Relaxed structures from a DFT study of HBr adsorbed on bare AlN(10-10)

They can include metastable forms and reference structures, such as a clean host or a free molecule. Learned potentials proposed many of the starting structures, and made any amorphous part.

A slab (Al48BrHN48), relaxed in r2SCAN+rVV10 with the first 48 atoms held:
98
Lattice="10.556 0 0 -4.6852 8.7729 0 0 0 26" pbc="T T F"
N 8.3 0.931 5.001
N 0.482 2.393 5
N 3.22 3.856 5
N 5.958 5.318 5
N -1.861 6.78 5
N 0.877 8.242 5
Al 1.306 0.851 5.201
Al 4.044 2.313 5.201
Al 6.782 3.775 5.202
Al -1.037 5.237 5.201
Al 1.701 6.699 5.201
Al 4.439 8.161 5.201
Al 6.656 0.716 5.763
N 3.024 0.928 5.84
Al -1.162 2.178 5.763
N 5.762 2.39 5.841
Al 1.576 3.64 5.763
N -2.057 3.853 5.841
Al 4.313 5.102 5.763
N 0.681 5.315 5.84
Al -3.505 6.564 5.763
N 3.419 6.777 5.84
Al -0.767 8.026 5.763
N -4.399 8.239 5.84
N 6.92 0.221 7.64
N -0.898 1.683 7.64
N 1.84 3.146 7.64
N 4.577 4.608 7.64
N -3.241 6.07 7.64
N -0.503 7.532 7.64
Al -0.009 0.019 7.68
Al 2.728 1.482 7.68
Al 5.466 2.944 7.681
Al -2.352 4.406 7.681
Al 0.386 5.868 7.68
Al 3.123 7.33 7.68
Al 5.277 0.003 8.512
N 1.644 0.218 8.535
Al 8.015 1.465 8.512
N 4.381 1.681 8.535
Al 0.197 2.927 8.512
N 7.119 3.143 8.536
Al 2.934 4.389 8.512
N -0.699 4.605 8.535
Al 5.673 5.851 8.512
N 2.038 6.067 8.535
Al -2.146 7.314 8.512
N 4.777 7.529 8.535
Al 1.366 0.738 10.333
N 8.29 0.945 10.325
Al 4.107 2.193 10.343
N 0.471 2.414 10.324
Al 6.836 3.662 10.345
N 3.214 3.872 10.325
Al -0.976 5.124 10.343
N 5.949 5.344 10.326
Al 1.764 6.591 10.344
N -1.87 6.797 10.314
Al 4.503 8.042 10.343
N 0.86 8.263 10.326
Al 6.632 0.747 11.185
N 3.001 0.943 11.217
Al 9.366 2.219 11.17
N 5.744 2.413 11.219
Al 1.556 3.686 11.17
N 8.48 3.878 11.206
Al 4.3 5.14 11.185
N 0.671 5.345 11.206
Al -3.503 6.595 11.2
N 3.409 6.804 11.218
Al -0.793 8.042 11.2
N -4.399 8.266 11.216
N 6.929 0.197 13.027
Al 2.786 1.467 13.037
N -0.88 1.651 13.015
N 1.856 3.113 13.015
N 4.593 4.587 13.027
N -3.225 6.071 13.013
N -0.513 7.519 13.014
Al 5.841 8.736 13.037
Al 5.484 2.908 13.1
Al 8.205 4.388 13.082
Al 0.4 5.857 13.082
Al 3.143 7.296 13.099
Al 0.122 3.068 13.611
Al 5.208 0.099 13.681
Al 7.951 1.583 13.659
Al 2.872 4.508 13.659
Al 5.631 5.962 13.681
N 1.656 0.195 13.844
N 7.13 3.126 13.846
N -0.694 4.596 13.802
N 2.046 6.048 13.846
N 4.389 1.655 13.86
Al -2.132 7.287 13.931
N 4.793 7.509 13.859
H 1.537 0.417 14.834
Br -1.951 6.944 16.207

A slab (Al48BrHN48), relaxed in r2SCAN+rVV10 with the first 48 atoms held:
98
Lattice="10.556 0 0 -4.6852 8.7729 0 0 0 26" pbc="T T F"
N 8.3 0.931 5.001
N 0.482 2.393 5
N 3.22 3.856 5
N 5.958 5.318 5
N -1.861 6.78 5
N 0.877 8.242 5
Al 1.306 0.851 5.201
Al 4.044 2.313 5.201
Al 6.782 3.775 5.202
Al -1.037 5.237 5.201
Al 1.701 6.699 5.201
Al 4.439 8.161 5.201
Al 6.656 0.716 5.763
N 3.024 0.928 5.84
Al -1.162 2.178 5.763
N 5.762 2.39 5.841
Al 1.576 3.64 5.763
N -2.057 3.853 5.841
Al 4.313 5.102 5.763
N 0.681 5.315 5.84
Al -3.505 6.564 5.763
N 3.419 6.777 5.84
Al -0.767 8.026 5.763
N -4.399 8.239 5.84
N 6.92 0.221 7.64
N -0.898 1.683 7.64
N 1.84 3.146 7.64
N 4.577 4.608 7.64
N -3.241 6.07 7.64
N -0.503 7.532 7.64
Al -0.009 0.019 7.68
Al 2.728 1.482 7.68
Al 5.466 2.944 7.681
Al -2.352 4.406 7.681
Al 0.386 5.868 7.68
Al 3.123 7.33 7.68
Al 5.277 0.003 8.512
N 1.644 0.218 8.535
Al 8.015 1.465 8.512
N 4.381 1.681 8.535
Al 0.197 2.927 8.512
N 7.119 3.143 8.536
Al 2.934 4.389 8.512
N -0.699 4.605 8.535
Al 5.673 5.851 8.512
N 2.038 6.067 8.535
Al -2.146 7.314 8.512
N 4.777 7.529 8.535
Al 1.369 0.733 10.346
N 8.289 0.948 10.322
Al 4.106 2.195 10.347
N 0.473 2.411 10.322
Al 6.843 3.661 10.347
N 3.211 3.874 10.322
Al -0.976 5.123 10.343
N 5.95 5.339 10.323
Al 1.761 6.584 10.346
N -1.87 6.797 10.318
Al 4.502 8.044 10.346
N 0.863 8.259 10.323
Al 6.635 0.749 11.174
N 3.009 0.954 11.218
Al -1.18 2.209 11.173
N 5.75 2.415 11.22
Al 1.558 3.672 11.173
N -2.066 3.875 11.219
Al 4.297 5.138 11.173
N 0.667 5.335 11.219
Al -3.517 6.604 11.184
N 3.405 6.8 11.219
Al -0.794 8.058 11.184
N -4.413 8.265 11.217
N 6.932 0.198 13.014
N -0.886 1.662 13.014
N 1.85 3.123 13.014
N 4.59 4.585 13.014
N -3.224 6.054 13.008
N -0.5 7.509 13.008
Al 2.741 1.439 13.096
Al 5.482 2.91 13.097
Al 8.215 4.378 13.085
Al 0.402 5.843 13.085
Al 3.143 7.298 13.097
Al -4.667 8.758 13.095
Al 5.209 0.116 13.643
Al 7.95 1.584 13.647
Al 0.135 3.043 13.649
Al 2.871 4.509 13.647
Al 5.617 5.97 13.643
Al -2.199 7.413 13.748
N 1.651 0.203 13.87
N 4.389 1.661 13.861
N 7.13 3.128 13.862
N -0.692 4.59 13.874
N 2.045 6.05 13.861
N 4.788 7.511 13.861
Br -1.643 6.373 16.095
H -2.22 7.457 16.849
